Relaxed structures from a DFT study of these cases:
- the reaction Al(acac)* + Hacac(g) → Al(acac)2* + H* (on O) at a top Al atom (originally bonded to 3 O) on bare amorphous Al2O3
- a top Al atom (originally bonded to 3 O) carrying 1 acac (the surface has 1 H on its O atoms) on bare amorphous Al2O3
- a top Al atom (originally bonded to 3 O) carrying 2 acac (the surface has 2 H on its O atoms) on bare amorphous Al2O3

They can include metastable forms and reference structures, such as a clean host or a free molecule. Learned potentials proposed many of the starting structures, and made any amorphous part.

A slab (Al36C10H22O61), relaxed in r2SCAN+rVV10 with the first 52 atoms held:
129
Lattice="10.3634 0 0 -0.0736 10.699 0 0 0 30" pbc="T T F"
H 0.559 4.656 6
H 9.607 0.713 6.199
H 5.632 10.403 6.731
O 0.467 5.129 6.829
O 9.748 10.666 6.761
H 9.216 6.821 7.071
O 5.081 10.394 7.52
H 5.85 3.325 7.611
H 1.074 0.032 7.696
O 8.667 6.339 7.703
O 9.895 2.857 7.856
O 7.309 9.059 7.923
O 7.394 1.112 8.008
O 5.21 2.731 8.013
O 2.407 3.369 8.13
Al 9.449 4.684 8.081
Al 1.776 5.05 8.104
O 2.843 6.349 8.106
Al 8.641 10.293 8.097
O 1.708 0.529 8.281
Al 1.059 2.227 8.485
Al 5.694 1.061 8.626
O 7.882 4.029 8.639
O 9.609 8.793 8.656
Al 8.473 2.212 8.85
Al 5.698 9.097 8.78
Al 8.071 7.672 8.858
O 3.776 9.044 9.201
Al 3.864 3.176 9.336
O 0.419 4.942 9.326
O 9.387 0.712 9.424
Al 3.141 7.388 9.432
O 4.031 1.361 9.509
O 6.329 7.542 9.528
Al 2.936 10.63 9.5
O 5.972 10.427 9.972
Al 6.879 4.149 10.114
O 0.801 2.328 10.245
O 5.134 4.168 10.174
Al 10.305 8.272 10.16
O 1.593 7.613 10.329
O 9.011 7.104 10.36
O 7.605 2.534 10.503
O 2.728 4.054 10.619
Al 0.226 0.58 10.739
O 4.096 6.629 10.674
Al 0.954 4.024 10.781
O 1.936 10.629 10.955
O 7.274 5.504 11.122
Al 5.875 6.843 11.183
O 9.971 9.604 11.252
Al 4.009 4.947 11.604
Al 5.864 10.143 11.678
Al 8.955 6.041 11.757
Al 8.116 1.866 12.017
O 10.137 4.629 11.971
Al 1.885 7.18 12.049
O 6.238 8.416 12.146
O 9.783 1.374 12.153
O 7.275 0.368 12.42
O 0.152 7.3 12.473
O 5.205 5.95 12.648
O 4.395 10.58 12.597
O 4.58 3.453 12.721
O 2.446 5.623 12.678
Al 2.49 10.394 12.665
O 2.65 8.528 12.894
Al 10.138 8.953 12.935
O 2.261 1.465 13.325
O 7.575 2.726 13.526
O 8.533 5.855 13.479
O 0.815 10.246 13.5
Al 0.421 1.285 13.658
O 8.553 8.974 13.739
Al 3.449 2.616 13.825
Al 9.943 4.662 13.826
Al 6.882 8.373 13.796
Al 5.902 3.201 13.913
Al 7.925 10.614 14.009
O -0.01 2.942 14.166
Al 4.878 0.035 14.371
Al 5.087 6.049 14.361
Al 2.33 5.382 14.468
O 4.937 1.796 14.585
O 6.388 9.943 14.598
Al 2.751 8.359 14.702
O 9.209 0.862 14.762
O 6.447 7.096 14.841
O 3.025 3.89 14.875
O 6.094 4.657 14.911
O 3.521 6.691 14.934
Al 8.755 2.581 15.018
O 0.661 5.503 14.988
Al 7.645 5.692 15.016
O 3.58 9.808 15.11
O 1.137 8.194 15.305
O 8.801 4.322 15.379
H 0.774 7.304 15.386
O 8.669 6.477 16.317
O 7.596 2.193 16.365
H 8.814 7.41 16.476
H 2.141 1.623 16.645
Al 9.935 5.124 16.637
O 0.621 3.601 16.973
H 5.479 0.926 17.191
H 3.618 2.447 17.209
H 6.733 10.486 17.153
C 2.554 2.307 17.386
C 1.836 3.617 17.351
C 7.37 1.803 17.564
C 6.414 0.655 17.689
O 0.6 6.199 17.697
C 2.486 4.782 17.802
H 2.45 8.014 17.775
O 8.774 4.409 17.959
H 3.537 4.713 18.044
C 1.843 6.003 17.968
H 2.421 1.852 18.374
C 2.574 7.196 18.49
H 6.209 0.387 18.722
C 7.939 2.339 18.719
H 3.63 6.998 18.654
C 8.69 3.524 18.851
H 2.11 7.523 19.424
H 7.761 1.782 19.629
H 0.109 3.85 19.932
C 9.4 3.797 20.146
H 9.109 4.779 20.521
H 9.222 3.036 20.903

A slab (Al36C10H22O61), relaxed in r2SCAN+rVV10 with the first 52 atoms held:
129
Lattice="10.3634 0 0 -0.0736 10.699 0 0 0 30" pbc="T T F"
H 0.559 4.656 6
H 9.607 0.713 6.199
H 5.632 10.403 6.731
O 0.467 5.129 6.829
O 9.748 10.666 6.761
H 9.216 6.821 7.071
O 5.081 10.394 7.52
H 5.85 3.325 7.611
H 1.074 0.032 7.696
O 8.667 6.339 7.703
O 9.895 2.857 7.856
O 7.309 9.059 7.923
O 7.394 1.112 8.008
O 5.21 2.731 8.013
O 2.407 3.369 8.13
Al 9.449 4.684 8.081
Al 1.776 5.05 8.104
O 2.843 6.349 8.106
Al 8.641 10.293 8.097
O 1.708 0.529 8.281
Al 1.059 2.227 8.485
Al 5.694 1.061 8.626
O 7.882 4.029 8.639
O 9.609 8.793 8.656
Al 8.473 2.212 8.85
Al 5.698 9.097 8.78
Al 8.071 7.672 8.858
O 3.776 9.044 9.201
Al 3.864 3.176 9.336
O 0.419 4.942 9.326
O 9.387 0.712 9.424
Al 3.141 7.388 9.432
O 4.031 1.361 9.509
O 6.329 7.542 9.528
Al 2.936 10.63 9.5
O 5.972 10.427 9.972
Al 6.879 4.149 10.114
O 0.801 2.328 10.245
O 5.134 4.168 10.174
Al 10.305 8.272 10.16
O 1.593 7.613 10.329
O 9.011 7.104 10.36
O 7.605 2.534 10.503
O 2.728 4.054 10.619
Al 0.226 0.58 10.739
O 4.096 6.629 10.674
Al 0.954 4.024 10.781
O 1.936 10.629 10.955
O 7.274 5.504 11.122
Al 5.875 6.843 11.183
O 9.971 9.604 11.252
Al 4.009 4.947 11.604
Al 5.865 10.143 11.677
Al 8.955 6.042 11.756
Al 8.116 1.866 12.018
O 10.135 4.63 11.967
Al 1.883 7.178 12.049
O 6.238 8.416 12.147
O 9.783 1.373 12.153
O 7.275 0.367 12.422
O 0.15 7.299 12.471
O 5.203 5.953 12.649
O 4.395 10.578 12.595
O 4.58 3.457 12.721
O 2.444 5.62 12.679
Al 2.49 10.393 12.665
O 2.648 8.526 12.895
Al 10.138 8.952 12.937
O 2.261 1.466 13.328
O 7.576 2.725 13.526
O 8.532 5.855 13.476
O 0.816 10.246 13.5
Al 0.42 1.285 13.659
O 8.552 8.976 13.742
Al 3.449 2.621 13.824
Al 9.938 4.66 13.819
Al 6.881 8.376 13.798
Al 5.903 3.203 13.913
Al 7.925 10.617 14.013
O -0.016 2.944 14.158
Al 4.877 0.034 14.367
Al 5.085 6.05 14.364
Al 2.329 5.372 14.468
O 4.937 1.796 14.579
O 6.387 9.944 14.6
Al 2.745 8.357 14.703
O 9.21 0.863 14.764
O 6.446 7.098 14.842
O 3.024 3.885 14.886
O 6.095 4.66 14.911
O 3.515 6.687 14.938
Al 8.759 2.581 15.025
O 0.66 5.492 14.984
Al 7.646 5.698 15.014
O 3.576 9.808 15.105
O 1.126 8.19 15.293
O 8.79 4.323 15.381
H 0.778 7.296 15.394
O 8.692 6.49 16.301
O 7.602 2.204 16.368
H 8.856 7.425 16.429
H 2.542 1.764 16.494
Al 9.937 5.113 16.62
O 0.526 3.532 16.946
H 5.304 1.173 17.065
H 6.474 10.642 17.179
C 2.284 2.077 17.509
C 1.689 3.445 17.458
C 6.175 0.857 17.647
C 7.209 1.938 17.555
O 0.661 6.137 17.672
H 1.542 1.368 17.881
H 2.693 7.757 17.909
C 2.384 4.548 17.981
O 8.794 4.491 18.002
H 3.181 2.04 18.122
C 1.844 5.829 18.065
H 3.389 4.39 18.346
H 5.87 0.651 18.669
C 7.644 2.549 18.731
C 2.631 6.955 18.65
C 8.427 3.709 18.911
H 3.63 6.651 18.952
H 2.092 7.364 19.508
H 7.281 2.092 19.642
C 8.825 4.09 20.312
H 9.918 4.073 20.365
H 8.517 5.119 20.505
H 8.418 3.429 21.073

A slab (Al36C10H22O61), relaxed in r2SCAN+rVV10 with the first 52 atoms held:
129
Lattice="10.3634 0 0 -0.0736 10.699 0 0 0 30" pbc="T T F"
H 0.559 4.656 6
H 9.607 0.713 6.199
H 5.632 10.403 6.731
O 0.467 5.129 6.829
O 9.748 10.666 6.761
H 9.216 6.821 7.071
O 5.081 10.394 7.52
H 5.85 3.325 7.611
H 1.074 0.032 7.696
O 8.667 6.339 7.703
O 9.895 2.857 7.856
O 7.309 9.059 7.923
O 7.394 1.112 8.008
O 5.21 2.731 8.013
O 2.407 3.369 8.13
Al 9.449 4.684 8.081
Al 1.776 5.05 8.104
O 2.843 6.349 8.106
Al 8.641 10.293 8.097
O 1.708 0.529 8.281
Al 1.059 2.227 8.485
Al 5.694 1.061 8.626
O 7.882 4.029 8.639
O 9.609 8.793 8.656
Al 8.473 2.212 8.85
Al 5.698 9.097 8.78
Al 8.071 7.672 8.858
O 3.776 9.044 9.201
Al 3.864 3.176 9.336
O 0.419 4.942 9.326
O 9.387 0.712 9.424
Al 3.141 7.388 9.432
O 4.031 1.361 9.509
O 6.329 7.542 9.528
Al 2.936 10.63 9.5
O 5.972 10.427 9.972
Al 6.879 4.149 10.114
O 0.801 2.328 10.245
O 5.134 4.168 10.174
Al 10.305 8.272 10.16
O 1.593 7.613 10.329
O 9.011 7.104 10.36
O 7.605 2.534 10.503
O 2.728 4.054 10.619
Al 0.226 0.58 10.739
O 4.096 6.629 10.674
Al 0.954 4.024 10.781
O 1.936 10.629 10.955
O 7.274 5.504 11.122
Al 5.875 6.843 11.183
O 9.971 9.604 11.252
Al 4.009 4.947 11.604
Al 5.864 10.143 11.678
Al 8.956 6.041 11.758
Al 8.115 1.866 12.017
O 10.137 4.63 11.97
Al 1.885 7.18 12.049
O 6.238 8.416 12.147
O 9.783 1.374 12.152
O 7.275 0.367 12.42
O 0.152 7.3 12.473
O 5.205 5.95 12.648
O 4.395 10.578 12.598
O 4.58 3.453 12.721
O 2.445 5.623 12.678
Al 2.489 10.394 12.664
O 2.648 8.528 12.897
Al 10.137 8.953 12.934
O 2.261 1.464 13.325
O 7.575 2.724 13.527
O 8.533 5.856 13.479
O 0.815 10.245 13.5
Al 0.42 1.285 13.657
O 8.552 8.974 13.74
Al 3.449 2.616 13.825
Al 9.943 4.662 13.826
Al 6.882 8.374 13.797
Al 5.902 3.201 13.914
Al 7.926 10.615 14.009
O -0.01 2.942 14.164
Al 4.878 0.035 14.371
Al 5.087 6.049 14.361
Al 2.33 5.381 14.468
O 4.937 1.796 14.585
O 6.389 9.943 14.598
Al 2.752 8.359 14.705
O 9.21 0.862 14.761
O 6.447 7.096 14.842
O 3.024 3.889 14.876
O 6.094 4.657 14.911
O 3.521 6.69 14.935
Al 8.756 2.58 15.019
O 0.661 5.503 14.988
Al 7.645 5.693 15.016
O 3.583 9.807 15.113
O 1.141 8.196 15.315
O 8.8 4.322 15.378
H 0.776 7.307 15.394
O 8.672 6.479 16.315
O 7.599 2.19 16.368
H 8.82 7.412 16.469
H 2.123 1.603 16.626
Al 9.935 5.122 16.635
O 0.612 3.59 16.965
H 5.488 0.921 17.192
H 3.602 2.415 17.202
H 6.742 10.481 17.169
C 1.827 3.595 17.346
C 2.536 2.28 17.374
C 7.376 1.802 17.568
C 6.421 0.655 17.697
O 0.606 6.186 17.7
C 2.482 4.753 17.808
H 2.469 7.986 17.798
O 8.77 4.408 17.952
C 1.846 5.978 17.977
H 3.531 4.678 18.054
H 2.396 1.817 18.356
C 2.582 7.163 18.51
H 6.21 0.394 18.731
C 7.951 2.338 18.721
H 3.636 6.957 18.681
C 8.703 3.523 18.845
H 2.114 7.489 19.442
H 7.779 1.78 19.632
H 0.146 3.792 19.898
C 9.439 3.792 20.126
H 9.197 4.794 20.483
H 9.239 3.055 20.901

A slab (Al36C10H22O61), relaxed in r2SCAN+rVV10 with the first 52 atoms held:
129
Lattice="10.3634 0 0 -0.0736 10.699 0 0 0 30" pbc="T T F"
H 0.559 4.656 6
H 9.607 0.713 6.199
H 5.632 10.403 6.731
O 0.467 5.129 6.829
O 9.748 10.666 6.761
H 9.216 6.821 7.071
O 5.081 10.394 7.52
H 5.85 3.325 7.611
H 1.074 0.032 7.696
O 8.667 6.339 7.703
O 9.895 2.857 7.856
O 7.309 9.059 7.923
O 7.394 1.112 8.008
O 5.21 2.731 8.013
O 2.407 3.369 8.13
Al 9.449 4.684 8.081
Al 1.776 5.05 8.104
O 2.843 6.349 8.106
Al 8.641 10.293 8.097
O 1.708 0.529 8.281
Al 1.059 2.227 8.485
Al 5.694 1.061 8.626
O 7.882 4.029 8.639
O 9.609 8.793 8.656
Al 8.473 2.212 8.85
Al 5.698 9.097 8.78
Al 8.071 7.672 8.858
O 3.776 9.044 9.201
Al 3.864 3.176 9.336
O 0.419 4.942 9.326
O 9.387 0.712 9.424
Al 3.141 7.388 9.432
O 4.031 1.361 9.509
O 6.329 7.542 9.528
Al 2.936 10.63 9.5
O 5.972 10.427 9.972
Al 6.879 4.149 10.114
O 0.801 2.328 10.245
O 5.134 4.168 10.174
Al 10.305 8.272 10.16
O 1.593 7.613 10.329
O 9.011 7.104 10.36
O 7.605 2.534 10.503
O 2.728 4.054 10.619
Al 0.226 0.58 10.739
O 4.096 6.629 10.674
Al 0.954 4.024 10.781
O 1.936 10.629 10.955
O 7.274 5.504 11.122
Al 5.875 6.843 11.183
O 9.971 9.604 11.252
Al 4.009 4.947 11.604
Al 5.869 10.139 11.676
Al 8.949 6.035 11.754
Al 8.117 1.865 12.017
O 10.132 4.629 11.964
Al 1.882 7.178 12.057
O 6.246 8.415 12.148
O 9.783 1.357 12.156
O 7.281 0.362 12.419
O 0.151 7.309 12.475
O 5.205 5.95 12.647
O 4.396 10.571 12.59
O 4.582 3.449 12.712
O 2.448 5.623 12.676
Al 2.49 10.379 12.68
O 2.63 8.516 12.938
Al 10.11 8.956 12.906
O 2.258 1.444 13.338
O 7.576 2.715 13.525
O 8.528 5.865 13.469
O 0.797 10.217 13.54
Al 0.415 1.28 13.664
Al 3.448 2.615 13.819
Al 9.943 4.663 13.823
Al 6.88 8.376 13.804
O 8.554 8.978 13.755
Al 5.905 3.206 13.911
Al 7.925 10.624 14.018
O -0.015 2.936 14.151
Al 4.895 0.051 14.36
Al 5.088 6.041 14.362
Al 2.32 5.386 14.474
O 4.94 1.804 14.575
O 6.393 9.949 14.598
Al 2.797 8.357 14.748
O 9.217 0.86 14.777
O 6.441 7.097 14.842
O 3.033 3.895 14.863
O 6.103 4.659 14.907
O 3.522 6.688 14.939
Al 8.758 2.589 15.026
O 0.661 5.496 14.966
Al 7.658 5.705 15.017
O 3.603 9.832 15.104
O 8.803 4.329 15.362
O 1.272 8.243 15.573
H 0.926 9.128 15.72
H 9.068 7.423 16.159
O 7.582 2.195 16.35
O 8.72 6.535 16.272
H 2.135 1.629 16.544
Al 9.977 5.176 16.589
O 0.6 3.604 16.947
H 5.489 0.915 17.176
H 6.763 10.499 17.233
H 3.57 2.359 17.306
C 1.812 3.583 17.341
C 2.489 2.251 17.367
C 7.354 1.843 17.564
C 6.413 0.686 17.713
O 0.631 6.176 17.73
C 2.486 4.72 17.819
O 8.754 4.468 17.902
H 2.568 7.926 17.856
C 1.862 5.951 18.011
H 3.531 4.621 18.076
H 2.237 1.739 18.301
C 2.608 7.111 18.584
C 7.914 2.414 18.703
H 6.179 0.459 18.75
C 8.678 3.6 18.807
H 3.642 6.871 18.821
H 2.093 7.464 19.481
H 7.736 1.879 19.626
H 0.124 3.866 19.855
C 9.418 3.875 20.085
H 9.182 4.88 20.435
H 9.216 3.144 20.866

A slab (Al36C10H22O61), relaxed in r2SCAN+rVV10 with the first 52 atoms held:
129
Lattice="10.3634 0 0 -0.0736 10.699 0 0 0 30" pbc="T T F"
H 0.559 4.656 6
H 9.607 0.713 6.199
H 5.632 10.403 6.731
O 0.467 5.129 6.829
O 9.748 10.666 6.761
H 9.216 6.821 7.071
O 5.081 10.394 7.52
H 5.85 3.325 7.611
H 1.074 0.032 7.696
O 8.667 6.339 7.703
O 9.895 2.857 7.856
O 7.309 9.059 7.923
O 7.394 1.112 8.008
O 5.21 2.731 8.013
O 2.407 3.369 8.13
Al 9.449 4.684 8.081
Al 1.776 5.05 8.104
O 2.843 6.349 8.106
Al 8.641 10.293 8.097
O 1.708 0.529 8.281
Al 1.059 2.227 8.485
Al 5.694 1.061 8.626
O 7.882 4.029 8.639
O 9.609 8.793 8.656
Al 8.473 2.212 8.85
Al 5.698 9.097 8.78
Al 8.071 7.672 8.858
O 3.776 9.044 9.201
Al 3.864 3.176 9.336
O 0.419 4.942 9.326
O 9.387 0.712 9.424
Al 3.141 7.388 9.432
O 4.031 1.361 9.509
O 6.329 7.542 9.528
Al 2.936 10.63 9.5
O 5.972 10.427 9.972
Al 6.879 4.149 10.114
O 0.801 2.328 10.245
O 5.134 4.168 10.174
Al 10.305 8.272 10.16
O 1.593 7.613 10.329
O 9.011 7.104 10.36
O 7.605 2.534 10.503
O 2.728 4.054 10.619
Al 0.226 0.58 10.739
O 4.096 6.629 10.674
Al 0.954 4.024 10.781
O 1.936 10.629 10.955
O 7.274 5.504 11.122
Al 5.875 6.843 11.183
O 9.971 9.604 11.252
Al 4.009 4.947 11.604
Al 5.874 10.104 11.684
Al 8.89 6.126 11.799
Al 8.111 1.809 11.991
O 10.122 4.683 12.025
Al 1.881 7.156 12.053
O 6.253 8.407 12.124
O 9.816 1.382 12.183
O 7.308 0.308 12.377
O 0.159 7.308 12.497
O 4.394 10.545 12.595
O 4.546 3.454 12.722
O 2.464 5.593 12.675
O 5.193 5.964 12.653
Al 2.52 10.375 12.677
O 2.622 8.493 12.935
Al 10.113 8.971 12.897
O 2.273 1.412 13.328
O 8.063 6.64 13.271
O 7.516 2.63 13.482
O 0.831 10.171 13.597
Al 0.437 1.221 13.709
Al 7.122 8.17 13.684
Al 10.322 4.547 13.815
O 8.641 9.102 13.812
Al 3.459 2.571 13.851
Al 5.893 3.227 13.888
Al 7.865 10.651 14.038
O 0.2 2.884 14.295
Al 4.912 0.003 14.375
Al 5.185 6.133 14.366
Al 2.513 5.375 14.478
O 4.965 1.782 14.568
O 8.79 4.509 14.622
O 6.391 9.917 14.592
Al 2.807 8.346 14.718
O 9.154 0.953 14.756
Al 7.718 5.845 14.846
Al 8.801 2.739 14.861
O 3.044 3.841 14.918
O 6.158 4.706 14.851
O 0.838 5.637 14.854
O 3.599 6.729 14.915
O 6.419 7.203 15.001
O 3.542 9.837 15.102
O 1.239 8.063 15.589
H 0.756 8.896 15.647
O 8.895 6.722 15.993
Al 0.334 6.415 16.428
H 8.529 7.486 16.445
O 8.095 2.741 16.496
O 2.056 6.012 17.113
O 10.063 4.748 17.204
H 4.798 7.021 17.399
H 7.811 0.296 17.455
H 4.372 5.322 17.628
C 8.405 2.315 17.667
C 2.769 6.697 17.912
O 0.022 7.533 17.92
C 4.214 6.328 18.015
C 7.619 1.13 18.136
H 6.554 1.356 18.053
C 10.14 4.058 18.252
C 9.369 2.888 18.486
C 0.909 8.124 18.631
C 2.253 7.762 18.666
H 0.122 10.084 18.781
H 1.745 4.247 19.012
H 4.579 6.413 19.039
H 7.859 0.835 19.156
C 0.728 4.469 19.343
H 2.925 8.314 19.308
H 9.514 2.413 19.446
H 0.67 5.544 19.508
C 0.411 9.272 19.455
H 9.876 8.97 19.995
H 1.16 9.642 20.151
H 0.536 3.939 20.274
